Relaxed crystal structures

Rb3GeF7 (P4/mbm), relaxed in r2SCAN:
{"group": "P4/mbm", "cell": {"a": 8.004, "c": 5.894}, "sites": [["Rb", "2a", 0, 0, 0], ["Rb", "4h", 0.191, 0.691, 0.5], ["Ge", "2d", 0, 0.5, 0], ["F", "2b", 0, 0, 0.5], ["F", "4g", 0.159, 0.659, 0], ["F", "8k", 0.3886, 0.8886, 0.219]]}

FrRb2SnF7 (P4/mbm), relaxed in r2SCAN:
{"group": "P4/mbm", "cell": {"a": 8.397, "c": 6.091}, "sites": [["Fr", "2a", 0, 0, 0], ["Rb", "4h", 0.1929, 0.6929, 0.5], ["Sn", "2d", 0, 0.5, 0], ["F", "2b", 0, 0, 0.5], ["F", "4g", 0.1656, 0.6656, 0], ["F", "8k", 0.3858, 0.8858, 0.2357]]}

Rb3AuSiF6 (P4/mbm), relaxed in r2SCAN:
{"group": "P4/mbm", "cell": {"a": 8.538, "c": 6.28}, "sites": [["Rb", "2a", 0, 0, 0], ["Rb", "4h", 0.1555, 0.6555, 0.5], ["Si", "2d", 0, 0.5, 0], ["Au", "2b", 0, 0, 0.5], ["F", "4g", 0.1406, 0.6406, 0], ["F", "8k", 0.4008, 0.9008, 0.1941]]}

Rb3AuHfF6 (P4/mbm), relaxed in r2SCAN:
{"group": "P4/mbm", "cell": {"a": 8.716, "c": 6.42}, "sites": [["Rb", "2a", 0, 0, 0], ["Rb", "4h", 0.1706, 0.6706, 0.5], ["Hf", "2d", 0, 0.5, 0], ["Au", "2b", 0, 0, 0.5], ["F", "4g", 0.1624, 0.6624, 0], ["F", "8k", 0.3888, 0.8888, 0.2291]]}

FrRb2GeF7 (P4/mbm), relaxed in r2SCAN:
{"group": "P4/mbm", "cell": {"a": 8.22, "c": 5.954}, "sites": [["Fr", "2a", 0, 0, 0], ["Rb", "4h", 0.193, 0.693, 0.5], ["Ge", "2d", 0, 0.5, 0], ["F", "2b", 0, 0, 0.5], ["F", "4g", 0.1545, 0.6545, 0], ["F", "8k", 0.3914, 0.8914, 0.2178]]}
